Relaxed point defects in HfZrO4 (P-1)

Each is one defect in a periodic cell, named by the atoms that it adds and removes. Nearby atoms may have rearranged, and its site needn't be the most stable one. Unless it was free, the lattice is the bulk crystal's, which may come from another functional.

Te in place of one Zr atom (Hf12O48TeZr11, charge +2), loosely relaxed in r2SCAN:
72
Lattice="-6.0074 5.1989 -5.2187 -6.0429 -5.2098 -5.2148 -3.3508 0.0227 10.4947" pbc="T T T"
O -8.608 -0.861 -7.014
Te -10.229 0.168 -6.843
Hf -7.362 -2.423 -6.273
Hf -7.338 2.785 -6.337
O -9.173 1.592 -6.047
O -10.879 -1.099 -5.432
O -6.259 1.267 -5.123
O -6.283 -3.918 -5.041
O -11.422 1.322 -5.04
O -8.145 3.423 -4.478
O -8.122 -1.716 -4.421
Hf -9.803 -2.824 -4.094
Hf -9.876 2.382 -4.082
Zr -12.073 -0.172 -3.658
Zr -6.936 -0.206 -3.694
O -8.656 0.9 -3.401
O -5.371 -1.381 -2.71
O -10.486 -1.349 -2.74
O -5.201 3.945 -2.702
O -5.811 1.413 -2.504
O -5.729 -3.939 -2.36
O -10.967 1.367 -2.444
O -7.65 -0.865 -1.777
O -2.54 -0.929 -1.805
O -7.627 4.286 -1.843
O -12.78 -0.874 -1.749
Zr -9.366 0.229 -1.498
Zr -4.238 0.229 -1.51
Zr -14.496 0.222 -1.435
Hf -6.481 2.808 -1.065
Hf -6.491 -2.358 -1.013
O -8.179 -3.483 -0.751
O -8.168 1.746 -0.767
O -3.032 1.73 -0.784
O -10.024 -1.277 -0.096
O -4.916 -1.242 -0.083
O -5.348 1.352 0.14
O -10.484 1.287 0.158
O -12.347 -1.71 0.844
O -7.245 -1.71 0.843
O -7.152 3.482 0.813
Hf -8.952 -2.818 1.135
Hf -8.907 2.408 1.126
Zr -0.958 -0.268 1.486
Zr -11.102 -0.216 1.509
Zr -6.029 -0.191 1.555
O -7.755 0.901 1.847
O -2.591 0.91 1.827
O -7.788 -4.307 1.872
O -12.902 0.865 1.927
O -4.445 -1.343 2.531
O -9.653 -1.35 2.553
O -9.554 3.842 2.563
O -10.083 -3.854 2.817
O -10.081 1.351 2.76
O -4.902 1.353 2.766
O -6.766 -0.881 3.458
Zr -8.477 0.232 3.754
Zr -3.344 0.227 3.755
Hf -5.581 -2.367 4.183
Hf -5.556 2.829 4.154
O -7.284 -3.48 4.519
O -7.273 1.742 4.469
O -9.134 -1.276 5.162
O -3.999 -1.267 5.156
O -9.158 3.918 5.168
O -4.47 1.294 5.387
O -6.326 -1.73 6.08
Hf -8.052 -2.744 6.35
Hf -7.994 2.39 6.327
Zr -5.124 -0.206 6.796
O -6.86 0.888 7.075

Te in place of one Zr atom (Hf12O48TeZr11), loosely relaxed in r2SCAN:
72
Lattice="-6.0074 5.1989 -5.2187 -6.0429 -5.2098 -5.2148 -3.3508 0.0227 10.4947" pbc="T T T"
O -8.463 -0.845 -7.028
Te -10.115 0.233 -6.831
Hf -7.359 -2.441 -6.294
Hf -7.322 2.822 -6.321
O -9.078 1.737 -6.043
O -10.978 -1.383 -5.212
O -6.289 -3.941 -5.137
O -6.256 1.264 -5.116
O -11.456 1.354 -4.988
O -8.115 -1.754 -4.414
O -8.111 3.447 -4.44
Hf -9.853 -2.816 -4.11
Hf -9.849 2.385 -4.1
Zr -12.034 -0.228 -3.686
Zr -6.926 -0.226 -3.696
O -8.654 0.87 -3.42
O -5.346 3.794 -2.763
O -10.448 -1.36 -2.667
O -5.315 -1.336 -2.726
O -5.886 -3.791 -2.566
O -5.823 1.336 -2.485
O -10.939 1.348 -2.432
O -12.775 -0.891 -1.766
O -7.632 -0.888 -1.79
O -2.502 -0.88 -1.8
O -7.63 4.314 -1.796
Zr -14.494 0.221 -1.481
Zr -9.351 0.218 -1.494
Zr -4.245 0.213 -1.507
Hf -6.462 -2.405 -1.064
Hf -6.447 2.821 -1.062
O -8.192 -3.477 -0.782
O -8.165 1.731 -0.774
O -3.056 1.758 -0.819
O -10.019 -1.281 -0.078
O -4.896 -1.284 -0.104
O -5.37 1.245 0.128
O -10.494 1.273 0.153
O -7.252 -1.705 0.813
O -7.26 3.507 0.814
O -12.352 -1.715 0.856
Hf -8.928 -2.832 1.114
Hf -8.92 2.401 1.111
Zr -11.081 -0.236 1.514
Zr -6.037 -0.226 1.53
Zr -0.91 -0.239 1.515
O -7.769 -4.318 1.844
O -2.645 0.848 1.793
O -7.759 0.89 1.837
O -12.869 0.895 1.875
O -9.571 -1.361 2.53
O -4.459 -1.358 2.515
O -9.563 3.854 2.531
O -10.086 -3.847 2.766
O -10.066 1.361 2.766
O -4.94 1.358 2.752
O -6.766 -0.888 3.458
Zr -8.475 0.234 3.745
Zr -3.342 0.221 3.719
Hf -5.586 -2.384 4.174
Hf -5.557 2.82 4.165
O -7.292 -3.482 4.49
O -7.277 1.742 4.453
O -4.025 -1.277 5.13
O -9.123 3.936 5.137
O -9.142 -1.279 5.156
O -4.471 1.286 5.365
O -6.34 -1.734 6.075
Hf -8.092 -2.768 6.337
Hf -8.034 2.384 6.348
Zr -5.143 -0.212 6.773
O -6.86 0.894 7.062

Te in place of one Zr atom (Hf12O48TeZr11, charge +1, atomic moments summing to 0.9 μB), loosely relaxed in r2SCAN:
72
Lattice="-6.0074 5.1989 -5.2187 -6.0429 -5.2098 -5.2148 -3.3508 0.0227 10.4947" pbc="T T T"
O -8.532 -0.846 -7.013
Te -10.179 0.205 -6.832
Hf -7.36 -2.426 -6.276
Hf -7.328 2.812 -6.318
O -9.115 1.699 -6.043
O -10.922 -1.268 -5.298
O -6.287 -3.92 -5.087
O -6.253 1.273 -5.112
O -11.437 1.336 -5.014
O -8.114 -1.732 -4.406
O -8.118 3.44 -4.44
Hf -9.833 -2.808 -4.101
Hf -9.856 2.391 -4.09
Zr -12.05 -0.198 -3.662
Zr -6.929 -0.209 -3.689
O -8.655 0.888 -3.406
O -10.464 -1.35 -2.69
O -5.338 -1.345 -2.712
O -5.255 3.88 -2.713
O -5.806 -3.849 -2.475
O -5.816 1.388 -2.49
O -10.951 1.364 -2.434
O -7.637 -0.868 -1.775
O -2.512 -0.887 -1.789
O -7.617 4.314 -1.806
O -12.772 -0.873 -1.745
Zr -14.493 0.226 -1.451
Zr -9.357 0.23 -1.489
Zr -4.24 0.228 -1.502
Hf -6.458 2.821 -1.053
Hf -6.472 -2.374 -1.036
O -8.184 -3.469 -0.763
O -8.167 1.747 -0.764
O -3.046 1.755 -0.8
O -10.016 -1.272 -0.077
O -4.903 -1.258 -0.088
O -5.36 1.299 0.141
O -10.488 1.286 0.162
O -7.241 -1.706 0.837
O -7.197 3.487 0.832
O -12.343 -1.712 0.861
Hf -8.936 -2.819 1.13
Hf -8.912 2.41 1.128
Zr -11.089 -0.221 1.518
Zr -0.93 -0.239 1.509
Zr -6.028 -0.204 1.551
O -7.757 0.896 1.847
O -2.617 0.885 1.811
O -7.775 -4.31 1.862
O -12.888 0.876 1.902
O -4.447 -1.345 2.53
O -9.608 -1.348 2.55
O -9.553 3.855 2.555
O -10.081 -3.843 2.796
O -10.072 1.363 2.77
O -4.919 1.363 2.764
O -6.761 -0.876 3.469
Zr -3.339 0.232 3.741
Zr -8.472 0.241 3.757
Hf -5.581 -2.371 4.186
Hf -5.552 2.831 4.169
O -7.289 -3.471 4.509
O -7.273 1.753 4.468
O -4.007 -1.265 5.149
O -9.136 -1.269 5.167
O -9.135 3.937 5.166
O -4.467 1.296 5.382
O -6.327 -1.732 6.091
Hf -8.01 2.397 6.346
Hf -8.071 -2.75 6.352
Zr -5.13 -0.203 6.792
O -6.86 0.894 7.072

Te in place of one Zr atom (Hf12O48TeZr11, charge +2), loosely relaxed in HSE06:
72
Lattice="-6.0074 5.1989 -5.2187 -6.0429 -5.2098 -5.2148 -3.3508 0.0227 10.4947" pbc="T T T"
O -8.619 -0.918 -7.072
Te -10.208 0.122 -6.925
Hf -7.354 -2.433 -6.273
Hf -7.348 2.78 -6.342
O -9.238 1.518 -6.038
O -10.907 -0.982 -5.491
O -6.25 1.257 -5.12
O -6.272 -3.923 -5.022
O -11.532 1.467 -4.871
O -8.165 3.43 -4.514
O -8.128 -1.702 -4.447
Hf -9.78 -2.837 -4.075
Hf -9.889 2.374 -4.059
Zr -6.94 -0.216 -3.683
Zr -12.077 -0.135 -3.653
O -8.634 0.918 -3.377
O -10.5 -1.348 -2.766
O -5.38 -1.394 -2.711
O -5.193 3.938 -2.75
O -5.793 1.402 -2.493
O -10.93 1.353 -2.396
O -5.698 -3.976 -2.29
O -7.641 4.251 -1.883
O -2.558 -0.955 -1.827
O -12.797 -0.886 -1.766
O -7.663 -0.892 -1.804
Zr -9.342 0.228 -1.493
Zr -4.231 0.236 -1.51
Zr -14.492 0.22 -1.433
Hf -6.479 2.812 -1.059
Hf -6.476 -2.363 -0.983
O -3.013 1.704 -0.757
O -8.169 -3.505 -0.729
O -8.141 1.729 -0.74
O -10.037 -1.28 -0.114
O -4.928 -1.199 -0.077
O -10.454 1.288 0.175
O -5.332 1.391 0.153
O -12.349 -1.704 0.812
O -7.297 -1.635 0.809
O -7.155 3.525 0.784
Hf -8.948 -2.82 1.131
Hf -8.895 2.414 1.128
Zr -0.97 -0.291 1.472
Zr -11.082 -0.229 1.488
Zr -6.035 -0.186 1.563
O -2.57 0.914 1.847
O -7.792 -4.284 1.906
O -12.887 0.853 1.886
O -7.732 0.942 1.882
O -9.653 -1.354 2.546
O -4.464 -1.342 2.532
O -9.569 3.84 2.558
O -10.08 -3.866 2.83
O -10.079 1.335 2.772
O -4.88 1.343 2.778
O -6.78 -0.897 3.439
Zr -8.477 0.233 3.751
Zr -3.334 0.223 3.757
Hf -5.562 2.833 4.141
Hf -5.58 -2.366 4.184
O -7.281 -3.485 4.523
O -7.26 1.719 4.481
O -9.134 -1.285 5.157
O -4.002 -1.266 5.151
O -9.178 3.909 5.151
O -4.459 1.29 5.396
O -6.329 -1.713 6.06
Hf -8.042 -2.737 6.342
Hf -7.984 2.374 6.317
Zr -5.122 -0.208 6.8
O -6.842 0.897 7.091

Te in place of one Zr atom (Hf12O48TeZr11, charge +1, atomic moments summing to 0.9 μB), loosely relaxed in HSE06:
72
Lattice="-6.0074 5.1989 -5.2187 -6.0429 -5.2098 -5.2148 -3.3508 0.0227 10.4947" pbc="T T T"
O -8.549 -0.856 -7.026
Te -10.186 0.201 -6.841
Hf -7.359 -2.43 -6.275
Hf -7.333 2.809 -6.32
O -9.12 1.678 -6.037
O -10.927 -1.262 -5.302
O -6.279 -3.922 -5.081
O -6.245 1.272 -5.108
O -11.436 1.342 -5.001
O -8.123 3.447 -4.454
O -8.115 -1.725 -4.419
Hf -9.829 -2.806 -4.099
Hf -9.857 2.388 -4.085
Zr -12.049 -0.195 -3.657
Zr -6.931 -0.209 -3.682
O -8.646 0.895 -3.398
O -10.473 -1.347 -2.694
O -5.348 -1.344 -2.715
O -5.261 3.889 -2.72
O -5.789 -3.853 -2.465
O -5.807 1.385 -2.485
O -10.942 1.362 -2.428
O -12.782 -0.881 -1.755
O -7.645 -0.875 -1.785
O -2.521 -0.897 -1.799
O -7.626 4.307 -1.818
Zr -14.49 0.227 -1.457
Zr -9.352 0.235 -1.494
Zr -4.238 0.229 -1.509
Hf -6.455 2.824 -1.055
Hf -6.474 -2.374 -1.032
O -8.182 -3.479 -0.751
O -8.16 1.742 -0.753
O -3.04 1.745 -0.788
O -10.023 -1.27 -0.084
O -4.91 -1.255 -0.09
O -5.351 1.298 0.146
O -10.48 1.285 0.167
O -12.344 -1.702 0.849
O -7.247 -1.695 0.827
O -7.2 3.498 0.819
Hf -8.934 -2.819 1.131
Hf -8.909 2.408 1.127
Zr -11.084 -0.221 1.518
Zr -0.931 -0.241 1.512
Zr -6.03 -0.203 1.557
O -2.606 0.892 1.819
O -7.768 -4.301 1.871
O -12.883 0.877 1.914
O -7.747 0.905 1.859
O -9.621 -1.346 2.549
O -4.458 -1.341 2.526
O -9.563 3.857 2.55
O -10.071 -3.847 2.799
O -10.063 1.359 2.775
O -4.91 1.361 2.768
O -6.769 -0.883 3.461
Zr -3.339 0.233 3.733
Zr -8.47 0.243 3.752
Hf -5.582 -2.372 4.185
Hf -5.554 2.831 4.167
O -7.285 -3.479 4.521
O -7.27 1.746 4.48
O -4.015 -1.262 5.146
O -9.142 -1.268 5.163
O -9.144 3.938 5.159
O -4.459 1.293 5.386
O -6.33 -1.725 6.079
Hf -8.07 -2.747 6.35
Hf -8.008 2.399 6.35
Zr -5.133 -0.203 6.798
O -6.852 0.901 7.081

Te in place of one Zr atom (Hf12O48TeZr11), relaxed in HSE06:
72
Lattice="-6.0074 5.1989 -5.2187 -6.0429 -5.2098 -5.2148 -3.3508 0.0227 10.4947" pbc="T T T"
O -8.474 -0.849 -7.04
Te -10.102 0.241 -6.841
Hf -7.361 -2.444 -6.29
Hf -7.32 2.826 -6.321
O -9.073 1.719 -6.04
O -10.991 -1.393 -5.199
O -6.283 -3.938 -5.136
O -6.246 1.265 -5.111
O -11.455 1.358 -4.975
O -8.116 3.454 -4.454
O -8.118 -1.745 -4.425
Hf -9.854 -2.814 -4.112
Hf -9.851 2.385 -4.099
Zr -12.036 -0.231 -3.681
Zr -6.929 -0.226 -3.69
O -8.647 0.879 -3.412
O -5.361 3.794 -2.77
O -10.458 -1.358 -2.666
O -5.324 -1.33 -2.732
O -5.871 -3.788 -2.569
O -5.814 1.334 -2.48
O -10.929 1.347 -2.426
O -12.784 -0.901 -1.776
O -7.641 -0.899 -1.803
O -2.511 -0.891 -1.813
O -7.64 4.306 -1.807
Zr -14.491 0.22 -1.485
Zr -9.347 0.219 -1.499
Zr -4.245 0.213 -1.512
Hf -6.461 -2.409 -1.065
Hf -6.445 2.824 -1.058
O -8.187 -3.488 -0.769
O -8.161 1.722 -0.762
O -3.052 1.748 -0.809
O -10.025 -1.281 -0.083
O -4.903 -1.286 -0.111
O -5.36 1.238 0.133
O -10.485 1.271 0.158
O -12.353 -1.704 0.847
O -7.258 -1.696 0.8
O -7.27 3.52 0.803
Hf -8.926 -2.835 1.112
Hf -8.917 2.402 1.109
Zr -11.072 -0.238 1.511
Zr -6.039 -0.227 1.532
Zr -0.911 -0.238 1.52
O -7.75 0.899 1.848
O -2.635 0.856 1.805
O -7.761 -4.308 1.857
O -12.861 0.902 1.891
O -9.582 -1.359 2.526
O -4.471 -1.357 2.511
O -9.573 3.857 2.527
O -10.075 -3.851 2.769
O -10.055 1.358 2.769
O -4.931 1.357 2.756
O -6.775 -0.899 3.446
Zr -8.47 0.237 3.741
Zr -3.342 0.222 3.714
Hf -5.59 -2.386 4.176
Hf -5.559 2.821 4.167
O -7.288 -3.494 4.505
O -7.272 1.734 4.466
O -4.035 -1.276 5.124
O -9.13 3.938 5.131
O -9.149 -1.278 5.151
O -4.463 1.285 5.37
O -6.346 -1.726 6.064
Hf -8.097 -2.762 6.334
Hf -8.032 2.388 6.352
Zr -5.147 -0.212 6.776
O -6.852 0.903 7.073
